Relaxed surfaces of Ag2CuAsSe4 (I-4)

Miller indices refer to the conventional cell with roughly a = 6.0 Å, c = 11.2 Å. A slab's termination, or an adsorbate's site, needn't be the most stable one. Unless it was free, the lattice is the bulk crystal's, which may come from another functional.

A (101) slab (12 Ag, 6 As, 6 Cu and 24 Se atoms), relaxed in r2SCAN+rVV10 with the first 22 atoms held:
48
Lattice="5.9518 0 0 0 12.3311 0 0 0 30.0378" pbc="T T F"
Se 1.274 1.428 11.763
Se 4.25 7.594 11.763
Ag 0 5.657 12.413
Ag 2.976 11.823 12.413
Se 4.449 3.625 13.236
Se 1.473 9.791 13.236
Cu 0 1.857 13.716
Cu 2.976 8.022 13.716
Se 1.702 6.143 14.397
Se 4.678 12.308 14.397
As 2.976 4.221 15.019
As 0 10.387 15.019
Se 1.503 2.395 15.467
Se 4.479 8.561 15.467
Ag 2.976 0.42 16.322
Ag 0 6.586 16.322
Se 4.25 4.721 16.976
Se 1.274 10.887 16.976
Ag 0 2.785 17.625
Ag 2.976 8.95 17.625
Se 4.449 0.752 18.448
Se 1.473 6.918 18.448
Se 4.366 6.306 8.042
Se 1.19 12.229 8.056
Ag 2.918 1.612 8.422
Se 1.684 8.692 8.915
Se 4.994 2.829 8.997
Cu 5.761 5.069 9.332
Cu 2.625 10.788 9.263
As 3.03 6.971 9.793
As 5.885 0.735 9.891
Se 4.544 11.124 10.45
Se 1.743 5.082 10.52
Ag 3.261 2.945 10.975
Ag 0.276 9.117 11.005
Cu 3.09 5.275 18.973
Cu 0.108 11.435 19.041
Se 1.727 3.376 19.526
Se 4.795 9.445 19.498
As 2.929 1.399 20.18
As 0.031 7.502 20.271
Se 1.833 11.643 20.675
Se 4.394 5.864 20.832
Ag 5.585 3.57 20.914
Ag 2.881 9.085 21.06
Ag 5.852 0.534 21.604
Se 3.966 2.001 22.22
Se 1.04 7.979 22.272

A (100) slab (16 Ag, 8 As, 8 Cu and 32 Se atoms), relaxed in r2SCAN+rVV10 with the first 24 atoms held:
64
Lattice="10.7997 0 0 0 11.9035 0 0 0 26.3342" pbc="T T F"
As 2.7 0 11.679
Ag 8.1 0 11.679
Cu 0 2.976 11.679
Ag 5.4 2.976 11.679
As 2.7 5.952 11.679
Ag 8.1 5.952 11.679
Cu 0 8.928 11.679
Ag 5.4 8.928 11.679
Se 1.317 1.473 12.953
Se 1.317 7.424 12.953
Se 9.482 4.25 13.182
Se 4.083 4.678 13.152
Se 9.482 10.202 13.182
Se 4.083 10.629 13.152
Se 6.717 1.503 13.381
Se 6.717 7.455 13.381
Ag 0 0 14.655
Cu 5.4 0 14.655
Ag 2.7 2.976 14.655
As 8.1 2.976 14.655
Ag 0 5.952 14.655
Cu 5.4 5.952 14.655
Ag 2.7 8.928 14.655
As 8.1 8.928 14.655
Se 5.122 3.738 6.978
Se 9.155 9.969 6.997
Se 6.372 7.561 7.377
Se 6.687 1.965 7.457
Cu 5.73 5.6 8.429
As 7.873 8.889 8.553
Ag 9.858 11.615 8.717
As 8.417 3.346 8.753
Ag 3.583 3.786 8.974
Cu 5.92 0.558 9.122
Ag 10.093 5.42 9.548
Ag 2.883 8.903 9.904
Se 6.629 10.443 9.97
Se 3.968 1.33 10.142
Se 6.842 4.402 10.136
Se 4.306 6.894 10.088
Se 9.359 7.775 10.133
Se 9.463 1.731 10.161
Se 1.154 10.62 10.345
Se 1.471 4.347 10.369
Se 6.871 4.58 15.965
Se 6.554 10.211 15.989
Se 3.959 1.153 16.201
Se 9.706 2.033 16.246
Se 1.442 4.526 16.198
Se 4.063 7.196 16.173
Se 9.368 7.598 16.192
Ag 8.283 0.024 16.43
Se 1.229 10.389 16.365
Ag 4.694 3.507 16.786
Cu 0.52 8.37 17.213
Ag 8.983 5.141 17.36
As 3.017 5.582 17.581
Ag 4.458 9.216 17.617
As 2.473 0.038 17.781
Cu 0.33 3.327 17.905
Se 1.287 6.963 18.877
Se 0.972 1.366 18.957
Se 3.755 10.863 19.337
Se 10.521 5.189 19.357

A (101) slab (6 Ag, 3 As, 3 Cu and 12 Se atoms), relaxed in r2SCAN+rVV10 with the first 10 atoms held:
24
Lattice="5.9518 0 0 -2.9759 6.1656 0 0 0 29.2147" pbc="T T F"
Ag 0 5.657 11.59
Se -1.503 3.625 12.413
Cu 0 1.857 12.893
Se 1.702 6.143 13.573
As 2.976 4.221 14.196
Se 1.503 2.395 14.644
Ag 2.976 0.42 15.499
Se -1.702 4.721 16.153
Ag 0 2.785 16.802
Se 4.449 0.752 17.625
Se 1.555 0.095 7.364
Se -1.148 2.555 8.11
Cu -0.231 4.641 8.527
As 0.099 0.746 8.999
Se 1.708 5.02 9.705
Ag 3.288 2.946 10.105
Se 1.312 1.444 10.971
Cu 2.982 5.198 18.129
Se 1.672 3.3 18.8
As 2.94 1.332 19.418
Se -1.279 5.441 19.814
Ag -0.23 3.084 20.441
Ag 5.716 0.267 20.961
Se 3.877 1.792 21.621

A (102) slab (12 Ag, 6 As, 6 Cu and 24 Se atoms), relaxed in r2SCAN+rVV10 with the first 16 atoms held:
48
Lattice="5.9518 0 0 0 16.0726 0 0 0 24.6854" pbc="T T F"
Se 1.503 3.57 11.199
Ag 2.976 1.424 11.367
As 2.976 5.442 11.367
Se 1.702 7.462 11.402
Cu 2.976 9.461 11.367
Ag 2.976 13.479 11.367
Se 1.274 15.521 11.381
Se 1.473 11.289 11.487
Se 4.479 9.402 13.199
Ag 0 3.239 13.367
Se 4.25 5.281 13.381
Ag 0 7.257 13.367
As 0 11.275 13.367
Se 4.678 13.295 13.401
Cu 0 15.293 13.367
Se 4.449 1.049 13.486
Se 1.476 8.118 7.077
Se 1.388 4.032 7.212
As 3.186 9.778 7.236
Se 1.748 11.707 7.223
Se 1.396 15.591 7.529
Ag 2.433 1.895 8.03
Ag 2.707 6.121 7.985
Cu 2.609 13.667 8.113
Cu 0.266 3.558 9.149
Ag 0.153 11.456 9.204
Ag 0.065 7.634 9.256
Se 4.586 13.628 9.279
Se 4.714 1.658 9.359
Se 4.26 9.639 9.41
As 5.907 15.638 9.372
Se 4.568 5.347 9.514
Se 1.666 15.094 15.096
As 2.924 1.064 15.354
Se 1.747 3.183 15.375
Se 1.466 6.94 15.424
Ag 3.03 9.026 15.404
Se 1.348 11.136 15.357
Cu 3.072 5.192 15.466
Ag 3.299 12.951 15.681
Ag 5.475 3.076 16.644
Ag 5.487 14.899 16.557
Cu 5.532 11.113 16.91
Se 4.136 0.954 17.329
Se 4.463 5.336 17.359
Se 4.691 8.979 17.395
As 0.172 7.056 17.484
Se 4.559 12.897 17.876

A (102) slab (12 Ag, 6 As, 6 Cu and 24 Se atoms), relaxed in r2SCAN+rVV10 with the first 16 atoms held:
48
Lattice="5.9518 0 0 0 16.0726 0 0 0 24.6854" pbc="T T F"
Se 1.503 3.57 11.199
Ag 2.976 1.424 11.367
As 2.976 5.442 11.367
Se 1.702 7.462 11.402
Cu 2.976 9.461 11.367
Ag 2.976 13.479 11.367
Se 1.274 15.521 11.381
Se 1.473 11.289 11.487
Se 4.479 9.402 13.199
Ag 0 3.239 13.367
Se 4.25 5.281 13.381
Ag 0 7.257 13.367
As 0 11.275 13.367
Se 4.678 13.295 13.401
Cu 0 15.293 13.367
Se 4.449 1.049 13.486
Se 1.477 8.109 7.074
Se 1.34 4.007 7.192
As 3.188 9.765 7.228
Se 1.755 11.7 7.23
Se 1.386 15.59 7.536
Ag 2.426 1.896 8.046
Ag 2.665 6.077 7.98
Cu 2.6 13.667 8.116
Cu 0.25 3.562 9.154
Ag 0.152 11.439 9.202
Ag 0.071 7.638 9.255
Se 4.582 13.619 9.274
Se 4.709 1.658 9.362
Se 4.258 9.628 9.405
As 5.898 15.633 9.375
Se 4.559 5.355 9.512
Se 1.674 15.082 15.093
As 2.926 1.064 15.354
Se 1.754 3.178 15.358
Se 1.451 6.917 15.433
Ag 3.001 9.02 15.38
Se 1.35 11.142 15.363
Cu 3.082 5.196 15.468
Ag 3.314 12.95 15.696
Ag 5.507 3.043 16.643
Ag 5.522 14.984 16.562
Cu 5.52 11.011 16.9
Se 4.109 0.969 17.345
Se 4.466 5.28 17.367
Se 4.66 8.908 17.386
As 0.16 7.011 17.499
Se 4.704 12.899 17.811

A (110) slab (6 Ag, 3 As, 3 Cu and 12 Se atoms), relaxed in r2SCAN+rVV10 with the first 8 atoms held:
24
Lattice="6.8462 0 0 -1.672 6.6389 0 0 0 25.2238" pbc="T T F"
Se 0.341 2.58 11.409
Ag 0 0 11.571
Cu 2.587 3.319 11.571
Se 2.755 5.678 11.733
Se 3.526 2.382 13.534
As 3.423 0 13.675
Ag -0.836 3.319 13.675
Se -0.533 5.957 13.815
Se 3.093 5.774 6.868
Se 0.084 2.387 7.582
Ag 2.261 3.695 7.942
Cu 6.408 0.142 8.031
Ag 2.129 6.458 9.172
Se -0.542 5.754 9.377
As -0.845 3.357 9.491
Se 3.762 2.512 9.674
Se 2.982 5.84 15.578
Cu 0.021 0.073 15.814
Se 0.114 2.456 15.911
Ag 2.624 3.208 15.897
Ag 3.094 0.484 17.305
Se -0.795 5.786 17.803
As -0.73 3.383 17.988
Se 3.805 2.844 18.153

A (114) slab (20 Ag, 10 As, 10 Cu and 40 Se atoms), relaxed in r2SCAN+rVV10 with the first 24 atoms held:
80
Lattice="8.4171 0 0 0 20.0005 0 0 0 25.8224" pbc="T T F"
Se 1.964 8.799 11.745
Se 6.172 18.799 11.745
Ag 2.104 6.145 11.805
As 6.313 6.145 11.805
As 2.104 16.145 11.805
Ag 6.313 16.145 11.805
Se 6.453 8.526 11.92
Se 2.245 18.526 11.92
Se 0.162 1.974 12.838
Se 4.371 11.974 12.838
Cu 0 9.374 12.941
Ag 4.209 9.374 12.941
Ag 0 19.374 12.941
Cu 4.209 19.374 12.941
Se 4.046 1.738 12.989
Se 8.255 11.738 12.989
Se 6.172 5.257 14.017
Se 1.964 15.257 14.017
As 2.104 2.602 14.077
Ag 6.313 2.602 14.077
Ag 2.104 12.603 14.077
As 6.313 12.603 14.077
Se 2.245 4.984 14.192
Se 6.453 14.984 14.192
Se 6.138 5.933 6.713
Se 6.389 14.799 7.88
Ag 8.171 6.806 8.001
Se 2.132 5.526 8.119
As 0.985 3.538 8.208
Se 4.022 8.795 8.211
Se 0.263 9.356 8.152
Ag 5.966 3.966 8.254
Se 8.012 18.67 8.299
Se 4.273 19.084 8.285
Cu 4.694 6.511 8.396
Ag 4.822 16.635 8.775
Cu 7.602 16.47 8.945
Se 6.158 12.756 9.144
Ag 6.388 8.92 9.31
Se 2.221 2.032 9.541
As 2.169 9.639 9.494
Ag 1.811 19.385 9.465
As 6.195 19.623 9.495
Se 2.342 11.988 9.621
Se 6.619 1.975 9.78
Ag 8.355 12.567 10.47
Ag 4.382 3.03 10.623
Se 8.221 5.392 10.578
Se 4.337 5.619 10.577
Cu 4.337 12.818 10.615
Cu 0.372 3.062 10.653
Se 0.215 15.292 10.655
Se 4.01 15.199 10.822
Se 0.102 8.237 15.058
Se 4.27 18.377 15.114
Se 3.768 8.059 15.209
Se 8.021 18.163 15.235
Ag 4.236 15.695 15.313
Ag 0.053 5.546 15.418
Cu 4.224 5.636 15.396
Cu 0.031 15.593 15.433
Ag 6.12 9.098 15.542
Ag 1.898 19.304 15.644
Se 1.839 1.861 16.341
Se 6.013 11.675 16.264
Se 1.988 11.265 16.443
As 6.167 19.216 16.403
As 1.901 8.834 16.539
Cu 3.891 12.575 16.483
Se 6.277 1.597 16.552
Cu 8.194 2.975 16.655
Ag 4.063 3.116 16.765
Ag 8.355 12.636 16.917
As 1.59 16.122 17.253
Se 5.087 5.265 17.562
Se 3.385 14.556 17.646
Se 7.472 4.89 17.687
Se 7.992 15.01 17.743
Ag 5.271 16.258 17.882
Se 6.076 18.536 18.571

A (123) slab (10 Ag, 5 As, 5 Cu and 20 Se atoms), relaxed in r2SCAN+rVV10 with the first 15 atoms held:
40
Lattice="6.8462 0 0 -2.5871 13.0547 0 0 0 24.9189" pbc="T T F"
Se 2.811 4.032 10.499
Ag 2.508 12.708 10.945
Se 6.099 2.089 11.298
Cu -0.915 10.673 11.48
Se 0.024 12.81 11.888
As 2.508 8.637 12.016
Se 3.685 10.704 12.237
Ag -0.915 6.602 12.551
Se 0.223 8.947 12.639
Ag 2.508 4.567 13.086
Se 3.512 7.003 13.438
Cu 5.931 2.532 13.621
Se 0.024 4.67 14.028
As 2.508 0.497 14.156
Se 3.685 2.563 14.377
As -1.665 11.981 7.405
Se 5.287 3.185 7.635
Se 1.884 1.055 7.79
Cu 4.186 1.168 7.87
Se 2.933 12.357 8.287
Ag 1.78 10.237 8.853
Se -0.742 10.489 9.104
Ag 5.128 8.178 9.442
Se 2.565 7.971 9.687
As 5.108 3.76 9.831
Cu 1.644 5.879 9.934
Se -0.63 5.903 10.02
Ag 1.652 1.615 10.309
Se 0.145 0.568 14.624
Ag 3.195 11.083 14.812
Ag -0.498 9.693 15.201
Se 0.858 11.978 15.601
Cu 3.347 7.794 15.716
As -0.138 5.776 16.195
Ag 0.378 2.358 16.325
Ag 2.911 4.042 16.29
Se 1.021 7.816 16.371
Se 4.25 9.711 16.638
Se 4.458 6.032 16.904
Se 0.799 4.309 17.801

A (213) slab (10 Ag, 5 As, 5 Cu and 20 Se atoms), relaxed in r2SCAN+rVV10 with the first 15 atoms held:
40
Lattice="6.8462 0 0 2.5871 13.0547 0 0 0 24.7047" pbc="T T F"
As 7.682 9.331 10.549
Se 0.733 0.721 10.748
Ag 4.259 11.367 11.084
Se 3.918 2.727 11.48
Ag 5.095 0.347 11.619
Se 7.38 4.455 11.994
Cu 1.672 2.382 12.154
Se 4.091 6.54 12.254
As 5.095 4.417 12.689
Se 7.579 8.862 12.888
Ag 1.672 6.452 13.224
Se 3.918 10.867 13.621
Ag 5.095 8.487 13.759
Se 7.38 12.595 14.134
Cu 8.518 10.523 14.294
Se 6.638 0.07 7.051
Se 3.231 1.5 7.715
Se 6.897 3.633 8.138
Se 3.434 5.764 8.213
Ag 2.95 11.143 8.433
Cu 7.312 12.92 8.411
As 0.985 1.542 8.496
Ag 4.413 3.525 8.947
Se 6.58 7.653 9.287
Ag 1.309 5.5 9.576
Cu 4.376 6.983 9.898
Se 3.17 9.188 9.959
Se 6.639 11.49 10.072
Se 1.563 1.705 14.421
Ag 5.911 1.641 14.849
As 5.075 12.587 14.903
Se 5.038 4.022 15.082
Ag 2.467 3.974 15.282
Se 1.28 6.15 15.799
Cu 5.822 6.06 15.834
Se 4.636 7.911 16.371
Se 8.477 9.92 16.614
Ag 5.956 10.042 16.865
Se 4.853 12.327 17.133
As 2.369 7.788 17.257

A (211) slab (20 Ag, 10 As, 10 Cu and 40 Se atoms), relaxed in r2SCAN+rVV10 with the first 28 atoms held:
80
Lattice="10.8498 0 0 1.1549 13.6435 0 0 0 27.3219" pbc="T T F"
Cu 9.217 0.138 11.723
Cu 9.795 6.96 11.723
Se 10.022 2.324 12.16
Se 10.6 9.146 12.16
Ag 5.425 1.298 12.369
Ag 6.002 8.12 12.369
Se 6.44 3.705 12.863
Se 7.018 10.527 12.863
Ag 1.632 2.458 13.015
Ag 2.21 9.28 13.015
Se 2.781 4.788 13.24
Se 3.359 11.61 13.24
As 8.69 3.618 13.661
As 9.267 10.44 13.661
Se 9.563 5.837 13.797
Se 10.14 12.659 13.797
Cu 4.897 4.778 14.307
Cu 5.475 11.6 14.307
Se 5.125 0.142 14.744
Se 5.702 6.964 14.744
Ag 1.105 5.938 14.953
Ag 1.682 12.76 14.953
Se 1.543 1.523 15.447
Se 2.121 8.345 15.447
Ag 7.585 0.276 15.599
Ag 8.162 7.098 15.599
Se 8.734 2.607 15.824
Se 9.311 9.428 15.824
Se 1.618 9.592 7.564
Se 4.797 1.344 7.746
Se 1.28 2.813 7.698
Se 5.703 8.523 7.838
As 7.957 7.97 8.414
Ag 5.461 12.632 8.39
As 7.092 1.165 8.465
Se 7.836 3.382 8.646
Se 8.785 10.177 8.598
Ag 0.867 7.502 8.681
Ag 0.62 0.721 8.78
Cu 3.033 2.256 9.148
Cu 2.957 9.089 9.324
Se 5.065 10.322 9.287
Ag 10.303 3.228 9.519
Se 4.011 4.457 9.553
Ag 11.15 10.126 9.728
Se 11.247 5.691 10.326
Ag 7.336 11.378 10.336
Ag 6.467 4.729 10.396
Se 1.149 12.612 10.415
Se 7.065 0.162 10.685
Se 7.686 7.034 10.652
As 3.502 12.499 11.024
As 2.715 5.697 11.056
Se 3.038 1.164 11.294
Se 3.579 7.938 11.252
As 4.404 8.288 16.206
As 3.803 1.468 16.256
Se 4.657 3.717 16.421
Se 5.345 10.503 16.402
Cu 10.81 2.421 16.975
Cu 11.347 9.136 16.979
Se 0.651 4.754 17.363
Se 1.301 11.558 17.453
Ag 6.876 3.329 17.686
Ag 3.104 5.412 17.72
Ag 3.822 12.188 17.711
Se 7.885 5.796 17.827
Ag 7.495 10.15 17.772
Se 8.604 12.563 17.822
Se 3.964 0.666 18.474
Se 4.449 7.546 18.528
Ag 2.735 9.577 18.467
Cu 6.327 0.82 18.632
Cu 6.849 7.694 18.756
Se 10.066 1.329 18.988
As 9.983 5.679 18.975
Se 10.6 8.105 19.018
As 10.626 12.565 19.076
Se 7.911 2.125 19.74
Se 8.485 8.96 19.837

A (103) slab (8 Ag, 4 As, 4 Cu and 16 Se atoms), relaxed in r2SCAN+rVV10 with the first 12 atoms held:
32
Lattice="5.9518 0 0 -2.9759 10.4337 0 0 0 26.4748" pbc="T T F"
Se 1.702 6.168 11.225
Cu 2.976 8.136 11.574
Se 1.473 9.908 12.042
Ag 0 1.646 12.344
Se 4.25 3.647 12.749
Ag 0 5.589 13.114
Se -1.473 7.727 13.361
As 0 9.533 13.884
Se 1.702 1.075 14.305
Cu 2.976 3.043 14.654
Se 1.473 4.815 15.122
Ag 2.976 6.987 15.424
Se 1.553 7.349 7.516
As 2.975 9.102 7.714
Se 4.68 0.719 7.938
Se 4.331 4.531 8.925
Cu -0.437 2.516 9.107
Ag -0.163 6.723 9.391
Se -1.669 8.831 9.746
Ag 3.12 0.259 9.901
Se 1.539 2.298 10.285
As 2.964 4.18 10.788
Se 1.375 9.144 15.791
Ag 0.31 0.499 16.449
Se 4.548 2.564 16.399
As -0.104 4.575 16.962
Cu -0.376 9.301 17.301
Se -1.062 6.947 17.418
Ag 2.521 1.716 17.89
Ag 2.846 5.733 18.151
Se -1.847 10.129 18.742
Se 1.214 3.949 18.8

A (112) slab (8 Ag, 4 As, 4 Cu and 16 Se atoms), relaxed in r2SCAN+rVV10 with the first 16 atoms held:
32
Lattice="6.8462 0 0 0 8.4171 0 0 0 25.319" pbc="T T F"
Se 6.678 4.046 10.519
Se 3.32 6.453 10.543
Se 6.505 0.162 10.741
Se 3.121 1.964 10.798
Cu 4.259 0 11.48
As 0.836 2.104 11.48
Ag 4.259 4.209 11.48
Ag 0.836 6.313 11.48
Se 4.091 8.255 13.839
Se 0.733 2.245 13.862
Se 3.918 4.371 14.06
Se 0.533 6.172 14.118
Ag 1.672 0 14.8
Ag 5.095 2.104 14.8
Cu 1.672 4.209 14.8
As 5.095 6.313 14.8
Se 5.892 2.263 7.035
Se 2.48 8.229 7.211
Se 2.265 4.34 7.397
Se 5.706 6.179 7.504
Ag 0.015 0.119 8.048
Ag 3.603 2.104 8.129
Cu 6.813 4.116 8.08
As 3.412 6.292 8.168
Se 1.454 4.016 17.177
Se 4.936 6.524 17.2
Ag 2.356 6.407 17.319
Se 1.254 0.293 17.408
Cu 5.818 0.206 17.499
Se 4.524 2.067 17.484
Ag 5.816 4.187 17.589
As 2.337 2.179 18.461

A (112) slab (8 Ag, 4 As, 4 Cu and 16 Se atoms), relaxed in r2SCAN+rVV10 with the first 16 atoms held:
32
Lattice="6.8462 0 0 0 8.4171 0 0 0 25.319" pbc="T T F"
Se 6.678 4.046 10.519
Se 3.32 6.453 10.543
Se 6.505 0.162 10.741
Se 3.121 1.964 10.798
Cu 4.259 0 11.48
As 0.836 2.104 11.48
Ag 4.259 4.209 11.48
Ag 0.836 6.313 11.48
Se 4.091 8.255 13.839
Se 0.733 2.245 13.862
Se 3.918 4.371 14.06
Se 0.533 6.172 14.118
Ag 1.672 0 14.8
Ag 5.095 2.104 14.8
Cu 1.672 4.209 14.8
As 5.095 6.313 14.8
Se 5.913 2.219 7.183
Se 2.479 8.221 7.197
Se 2.25 4.353 7.396
Se 5.692 6.162 7.491
Ag 0.03 0.033 8.086
Ag 3.553 2.108 8.122
Cu 6.81 4.135 8.106
As 3.406 6.292 8.16
Se 1.453 4.022 17.175
Se 4.932 6.506 17.196
Ag 2.352 6.418 17.341
Se 1.241 0.296 17.399
Cu 5.811 0.189 17.51
Se 4.508 2.045 17.478
Ag 5.81 4.158 17.566
As 2.329 2.178 18.454

A (121) slab (20 Ag, 10 As, 10 Cu and 40 Se atoms), relaxed in r2SCAN+rVV10 with the first 30 atoms held:
80
Lattice="10.8498 0 0 -1.1549 13.6435 0 0 0 27.3219" pbc="T T F"
Se 1.986 4.785 11.461
Se 1.408 11.606 11.461
Cu 1.632 0.138 11.6
Cu 1.055 6.96 11.6
Se 5.972 5.722 12.01
Se 5.394 12.544 12.01
Ag 5.425 1.298 12.246
Ag 4.847 8.12 12.246
Se 10.24 0.117 12.369
Se 9.663 6.939 12.369
Ag 9.217 2.458 12.892
Ag 8.64 9.28 12.892
Se 2.924 1.39 13.143
Se 2.347 8.212 13.143
As 2.16 3.618 13.538
As 1.583 10.44 13.538
Se 6.883 2.603 14.046
Se 6.306 9.425 14.046
Cu 5.952 4.778 14.184
Cu 5.375 11.6 14.184
Se 0.02 3.541 14.595
Se -0.558 10.362 14.595
Ag 9.745 5.938 14.83
Ag 9.167 12.76 14.83
Se 3.71 4.757 14.953
Se 3.133 11.579 14.953
Ag 3.265 0.276 15.476
Ag 2.687 7.098 15.476
Se 7.244 6.03 15.728
Se 6.667 12.852 15.728
Se 1.513 4.91 7.213
Se 3.522 5.948 7.941
Se 3.394 12.784 7.898
As 3.901 1.315 8.109
As 2.888 8.324 8.222
Ag -0.41 6.166 8.368
Ag 10.523 0.717 8.771
Se 7.912 6.64 8.835
Se 7.022 13.593 8.856
Ag 0.611 3.637 9.323
Se 0.909 8.098 9.521
Cu 6.672 8.461 9.485
Se 1.9 1.339 9.564
Cu 7.486 2.017 9.728
Se 5.227 2.436 9.846
Se 4.494 9.146 9.801
Ag 4.296 4.875 10.174
Ag 3.716 11.707 10.176
Se 7.982 10.237 10.436
Se 9.075 3.506 10.504
Ag -0.386 10.124 10.456
As 7.503 12.56 10.947
As 8.146 5.7 10.993
As 7.089 1.476 16.102
As 6.483 8.282 16.079
Se 0.918 0.387 16.572
Se 0.348 7.108 16.655
Cu 0.032 2.615 16.824
Cu -0.545 9.329 16.819
Se 4.918 1.513 17.135
Se 4.327 8.315 17.125
Se 8.542 2.946 17.404
Se 7.985 9.611 17.405
Ag 3.863 4.038 17.497
Ag 3.283 10.874 17.537
Ag 7.282 12.21 18.173
Ag 7.074 5.11 18.255
Se 0.812 10.531 18.34
Se 1.395 3.726 18.4
Cu 4.671 6.525 18.445
As 0.186 12.796 18.623
Cu 3.649 13.488 18.738
As 0.674 5.949 18.8
Ag 8.537 7.632 18.79
Ag 9.462 1.22 18.925
Se 4.976 11.768 19.202
Se 4.997 4.723 19.697
Se 9.36 5.499 19.716
Se 2.821 0.452 19.813
Se 9.081 12.738 19.959

A (121) slab (20 Ag, 10 As, 10 Cu and 40 Se atoms), relaxed in r2SCAN+rVV10 with the first 30 atoms held:
80
Lattice="10.8498 0 0 -1.1549 13.6435 0 0 0 27.3219" pbc="T T F"
Se 1.986 4.785 11.461
Se 1.408 11.606 11.461
Cu 1.632 0.138 11.6
Cu 1.055 6.96 11.6
Se 5.972 5.722 12.01
Se 5.394 12.544 12.01
Ag 5.425 1.298 12.246
Ag 4.847 8.12 12.246
Se 10.24 0.117 12.369
Se 9.663 6.939 12.369
Ag 9.217 2.458 12.892
Ag 8.64 9.28 12.892
Se 2.924 1.39 13.143
Se 2.347 8.212 13.143
As 2.16 3.618 13.538
As 1.583 10.44 13.538
Se 6.883 2.603 14.046
Se 6.306 9.425 14.046
Cu 5.952 4.778 14.184
Cu 5.375 11.6 14.184
Se 0.02 3.541 14.595
Se -0.558 10.362 14.595
Ag 9.745 5.938 14.83
Ag 9.167 12.76 14.83
Se 3.71 4.757 14.953
Se 3.133 11.579 14.953
Ag 3.265 0.276 15.476
Ag 2.687 7.098 15.476
Se 7.244 6.03 15.728
Se 6.667 12.852 15.728
Se 1.512 4.904 7.213
Se 3.52 5.94 7.942
Se 3.373 12.774 7.894
As 3.895 1.311 8.107
As 2.889 8.318 8.219
Ag -0.417 6.16 8.363
Ag 10.519 0.715 8.765
Se 7.908 6.648 8.832
Se 7.018 13.593 8.849
Ag 0.61 3.638 9.328
Se 0.908 8.09 9.515
Cu 6.677 8.476 9.486
Se 1.895 1.336 9.561
Cu 7.486 2.02 9.717
Se 5.226 2.429 9.844
Se 4.492 9.143 9.799
Ag 4.297 4.868 10.179
Ag 3.72 11.705 10.173
Se 7.99 10.244 10.437
Se 9.07 3.509 10.502
Ag -0.377 10.119 10.452
As 7.5 12.566 10.945
As 8.143 5.705 10.989
As 7.09 1.475 16.102
As 6.478 8.284 16.083
Se 0.915 0.384 16.575
Se 0.35 7.111 16.648
Cu 0.024 2.61 16.827
Cu -0.558 9.323 16.823
Se 4.928 1.509 17.137
Se 4.316 8.32 17.125
Se 8.535 2.95 17.406
Se 7.977 9.613 17.413
Ag 3.872 4.042 17.507
Ag 3.267 10.863 17.534
Ag 7.043 5.116 18.241
Ag 7.199 12.207 18.204
Se 0.792 10.522 18.347
Se 1.398 3.722 18.393
Cu 4.655 6.539 18.456
As 0.157 12.784 18.629
Cu 3.628 13.46 18.721
As 0.683 5.946 18.797
Ag 8.531 7.619 18.784
Ag 9.437 1.211 18.921
Se 4.92 11.722 19.26
Se 4.987 4.744 19.715
Se 9.365 5.48 19.695
Se 2.807 0.422 19.816
Se 9.044 12.726 19.951

A (312) slab (12 Ag, 6 As, 6 Cu and 24 Se atoms), relaxed in r2SCAN+rVV10 with the first 19 atoms held:
48
Lattice="6.8462 0 0 -3.5022 15.7209 0 0 0 24.9756" pbc="T T F"
Se -0.747 6.505 10.511
Se 1.098 14.005 10.667
Se 0.024 10.254 10.755
Ag 4.259 0.55 11.911
Ag 5.095 4.481 11.911
Cu -0.915 8.411 11.911
As -0.079 12.341 11.911
Se -2.364 12.992 12.158
Se 1.84 1.448 12.289
Se 3.685 8.948 12.444
Se 2.611 5.197 12.532
Cu 1.672 3.354 13.688
As 2.508 7.284 13.688
Ag 3.344 11.214 13.688
Ag -2.666 15.145 13.688
Se 0.223 7.935 13.935
Se 0.925 12.112 14.066
Se -0.574 3.891 14.221
Se 5.198 0.14 14.309
Se 4.181 5.552 7.473
Se 2.975 11.613 8.25
As -1.481 7.402 8.461
Se 2.998 7.743 8.621
Se 1.753 3.405 8.834
Se -3.139 15.482 8.862
Cu 4.019 3.928 9.116
Ag -1.672 11.078 9.158
Ag -0.991 14.383 9.377
Cu 3.396 13.193 9.964
Ag 1.791 5.811 10.06
As 0.707 1.757 10.157
Ag 2.706 9.931 10.165
Se 5.212 2.369 10.338
Ag -1.339 6.153 15.059
As 5.05 2.2 15.493
Ag 0.359 9.908 15.618
Cu 1.013 13.967 15.551
Se 2.667 2.456 15.734
Se -2.172 10.701 15.851
Se 3.359 7.296 15.978
Se -1.387 14.327 15.971
Ag 2.753 4.892 16.057
Cu 2.819 9.52 16.634
Ag 0.825 0.554 16.827
As -2.244 12.56 17.34
Se 2.156 13.041 17.415
Se 5.9 2.108 17.615
Se 1.368 10.798 17.871
